Relaxed surfaces of Ag2Ba2ZnO2Se2 (Cmce)

Miller indices refer to the conventional cell with roughly a = 20.0 Å, b = 6.2 Å, c = 6.2 Å. A slab's termination, or an adsorbate's site, needn't be the most stable one. Unless it was free, the lattice is the bulk crystal's, which may come from another functional.

A (511) slab (16 Ag, 16 Ba, 16 O, 16 Se and 8 Zn atoms), relaxed in r2SCAN with the first 34 atoms held:
72
Lattice="8.5741 0 0 2.1435 14.7127 0 0 0 27.1437" pbc="T T F"
Ag 2.133 13.473 11.376
Ag 6.441 13.489 11.362
Se 2.144 10.718 11.56
Se 6.431 10.718 11.56
Ba 4.287 8.106 11.912
Ba 8.574 8.106 11.912
Zn 2.144 5.344 12.103
O 3.992 5.344 12.103
Zn 6.431 5.344 12.103
O 8.869 5.344 12.103
Ba 4.287 2.582 12.295
Ba 8.574 2.582 12.295
Se 4.287 14.683 12.647
Se 8.574 14.683 12.647
Ag 4.297 11.927 12.831
Ag 8.564 11.912 12.845
O 6.431 3.997 13.37
O 2.144 3.567 13.774
Ag 2.154 10.366 14.299
Ag 6.42 10.35 14.313
Se 2.144 7.595 14.497
Se 6.431 7.595 14.497
Ba 4.287 4.983 14.849
Ba 8.574 4.983 14.849
Zn 2.144 2.221 15.04
O 4.582 2.221 15.04
Zn 6.431 2.221 15.04
O 8.279 2.221 15.04
Ba 2.144 14.171 15.232
Ba 6.431 14.171 15.232
Se 4.287 11.56 15.584
Se 8.574 11.56 15.584
Ag 4.277 8.789 15.782
Ag 8.584 8.804 15.768
O 2.07 10.019 8.167
Se 2.132 13.825 8.581
Se 6.42 13.753 8.561
Ag 4.242 1.678 8.89
Ag 8.604 1.734 8.928
Ba 4.148 11.047 8.862
Ba 8.669 11.247 8.931
Zn 1.871 8.505 9.13
O 4.713 8.458 9.243
O 8.301 8.446 9.272
Ba 8.582 5.61 9.425
Ba 4.261 5.734 9.381
Zn 6.496 8.361 9.425
Se 2.157 3.191 9.582
Se 6.402 3.166 9.579
Ag 6.417 0.128 9.844
Ag 2.143 0.003 9.864
O 2.126 7.02 10.206
O 6.449 6.661 10.795
O 2.125 0.904 16.349
O 6.449 0.545 16.937
Ag 2.158 7.437 17.3
Ag 6.431 7.562 17.28
Se 2.172 4.399 17.564
Se 6.417 4.374 17.562
Ba 8.566 1.955 17.719
Zn 4.221 13.916 17.719
Ba 4.313 1.831 17.762
O 2.417 13.832 17.871
O 6.005 13.819 17.901
Zn 8.846 13.773 18.014
Ag 8.545 5.831 18.216
Ba 2.048 11.031 18.212
Ag 4.332 5.887 18.254
Ba 6.57 11.23 18.282
Se 4.298 8.525 18.583
Se 8.585 8.452 18.562
O 8.648 12.258 18.977

A (310) slab (12 Ag, 12 Ba, 12 O, 12 Se and 6 Zn atoms), relaxed in r2SCAN:
54
Lattice="6.0628 0 0 0 13.5757 0 0 0 29.2066" pbc="T T F"
Ba 5.824 8.826 8.071
O 5.045 6.646 8.261
Se 2.888 10.003 8.683
Se 3.022 1.02 8.913
Zn 5.868 5.299 9.184
Ag 1.594 12.377 9.227
Ag 4.364 12.279 9.28
O 1.332 4.554 9.938
Ba 3.054 6.553 9.991
Ba 6.016 2.039 10.079
O 4.475 4.317 10.287
Zn 2.871 3.38 10.707
Se 0.021 7.902 11.196
Ag 1.644 10.112 11.179
Ag 4.518 10.082 11.27
Se 6.041 12.406 11.288
O 1.826 2.563 12.062
Ba 3.029 0.189 12.232
Ba 0.032 4.621 12.446
O 4.873 2.187 12.533
Se 3.056 5.917 13.372
Ag 1.526 8.208 13.489
Se 3.036 10.543 13.509
Zn 5.999 1.24 13.631
Ag 4.57 8.179 13.556
O 1.427 0.495 14.452
Ba 3.05 2.782 14.496
Ba 0.019 11.546 14.711
O 4.458 0.258 14.755
Zn 2.967 13.088 15.576
Se 0.005 3.785 15.698
Ag 1.538 6.149 15.651
Ag 4.557 6.12 15.717
Se 0.025 8.411 15.835
O 1.842 12.141 16.674
Ba 3.063 9.707 16.76
Ba 6.061 0.564 16.974
O 4.858 11.765 17.144
Se 3.009 1.922 17.919
Ag 1.487 4.246 17.937
Ag 4.675 4.217 18.028
Se 3.053 6.427 18.01
Zn 5.902 10.948 18.5
O 1.444 10.012 18.92
Ba 2.984 12.29 19.127
Ba 0.023 7.775 19.216
O 4.363 9.774 19.268
Ag 1.333 2.049 19.927
Ag 4.625 1.951 19.98
Zn 2.836 9.029 20.023
Se 6.054 13.308 20.294
Se 5.92 4.325 20.524
O 2.014 7.682 20.946
Ba 2.792 5.503 21.136

A (510) slab (16 Ag, 16 Ba, 16 O, 16 Se and 8 Zn atoms), relaxed in r2SCAN:
72
Lattice="6.0628 0 0 0 18.2024 0 0 0 28.9979" pbc="T T F"
Se 5.991 2.008 7.952
O 5.082 14.563 8.256
Ba 5.885 16.831 8.467
Ag 1.361 4.056 8.877
Ag 4.613 4.063 8.89
Zn 5.948 13.113 8.919
Ba 6.044 9.689 9.072
Se 6.037 6.403 9.201
O 1.357 12.117 9.459
Se 2.929 17.478 9.624
O 4.516 11.803 9.686
Ba 3.107 14.155 9.917
Zn 2.916 10.966 10.137
Ag 1.437 1.5 10.164
Ag 4.514 1.485 10.19
Ba 3.015 7.128 10.476
O 1.908 9.53 10.707
Se 2.993 3.805 10.969
O 4.897 9.196 11.299
Se 0.011 14.995 11.404
Ba 6.047 11.623 11.934
Ag 4.492 17.229 11.911
Zn 5.961 7.85 12.004
Ag 1.514 17.275 11.957
Ba 6.046 4.521 12.252
Se 6.027 1.205 12.633
O 1.417 7.006 12.704
O 4.405 6.697 12.891
Se 3.026 12.49 13.002
Ba 3.053 9.128 13.362
Zn 2.944 5.708 13.55
Ag 1.517 14.74 13.643
Ag 4.556 14.711 13.662
Ba 3.022 2.13 13.838
Se 3.044 16.941 14.27
O 1.771 4.525 14.366
O 4.803 4.114 14.631
Se 0.013 9.9 14.728
Ba 6.053 6.509 15.16
Ag 1.525 12.13 15.336
Zn 5.975 2.93 15.448
Ag 4.549 12.101 15.355
Ba 0.021 17.714 15.636
Se 6.057 14.351 15.996
O 1.374 1.942 16.107
O 4.449 1.633 16.294
Se 2.996 7.433 16.365
Ba 3.014 4.117 16.746
Zn 2.929 0.789 16.994
Ag 4.545 9.566 17.041
Ag 1.46 9.612 17.087
Ba 3.015 15.218 17.064
Se 3.042 11.846 17.593
O 1.866 17.646 17.699
Se 6.025 4.834 18.029
O 4.94 17.311 18.291
Ba 6.047 1.511 18.522
Ag 4.468 7.139 18.833
Ag 1.482 7.154 18.808
Zn 5.948 15.875 18.86
Ba 0.075 12.686 19.081
O 1.485 15.038 19.312
Se 5.96 9.363 19.374
O 4.388 14.724 19.539
Se 3.005 2.236 19.797
Ba 3.013 17.152 19.926
Ag 1.581 4.576 20.108
Ag 4.392 4.582 20.121
Zn 2.916 13.728 20.079
Ba 2.854 10.01 20.531
O 2.051 12.278 20.741
Se 2.959 6.631 21.046

A (001) slab (16 Ag, 16 Ba, 16 O, 16 Se and 8 Zn atoms), relaxed in r2SCAN with the first 28 atoms held:
72
Lattice="10.5255 0 0 3.4922 11.6118 0 0 0 27.9256" pbc="T T F"
Zn 0 0 12.447
Se 7.379 0.946 12.447
Ba 2.552 2.398 12.447
Ba 9.72 3.408 12.447
Se 4.893 4.86 12.447
Zn 1.746 5.806 12.447
Se 9.125 6.752 12.447
Ba 4.298 8.204 12.447
Ba 11.466 9.214 12.447
Se 6.639 10.665 12.447
O 1.37 4.554 13.754
O 3.116 10.36 13.754
Ag 5.267 0.014 13.963
Ag 6.14 2.917 13.963
Ag 7.013 5.82 13.963
Ag 7.886 8.723 13.963
O 0.497 1.651 14.171
O 2.243 7.457 14.171
Ba 8.847 0.505 15.479
Se 4.02 1.957 15.479
Zn 0.873 2.903 15.479
Se 8.252 3.849 15.479
Ba 3.425 5.301 15.479
Ba 10.593 6.311 15.479
Se 5.766 7.762 15.479
Zn 2.619 8.709 15.479
Se 9.998 9.655 15.479
Ba 5.171 11.107 15.479
Se 3.761 2.035 8.327
Ag 5.197 0.032 8.437
O 10.868 1.171 8.43
O 12.627 7.064 8.421
Ag 6.095 2.85 8.457
Se 8.261 3.783 9.28
Ba 3.506 5.263 9.31
Ba 10.492 6.34 9.33
Se 9.892 9.627 9.262
Ba 8.756 0.444 9.379
Se 5.635 7.737 9.424
Ba 5.264 11.006 9.354
Zn 11.279 2.593 9.478
Zn 2.639 8.395 9.542
O 1.239 4.118 10.405
O 13.496 9.962 10.493
Ag 7.018 5.807 10.554
Ag 7.822 8.544 10.705
Ag 6.387 3.085 11.178
O 12.632 7.108 11.234
Ag 8.868 11.237 11.171
O 0.419 1.306 11.25
O 11.753 4.232 16.671
Ag 7.772 8.994 16.748
O 3.04 9.989 16.691
Ag 6.724 5.583 16.756
Ag 5.279 0.037 17.255
Ag 6.123 2.784 17.26
O 0.476 1.21 17.482
O 12.574 7.029 17.495
Zn 1.678 5.473 18.428
Zn 13.84 11.345 18.404
Se 7.467 0.872 18.493
Ba 4.304 8.176 18.545
Ba 2.728 2.258 18.63
Ba 9.674 3.331 18.563
Se 4.904 4.816 18.633
Ba 11.308 9.244 18.633
Se 6.68 10.561 18.667
O 1.341 4.037 19.485
Ag 7.06 5.733 19.488
Ag 7.898 8.542 19.467
O 13.463 9.952 19.513
Se 9.386 6.572 19.614
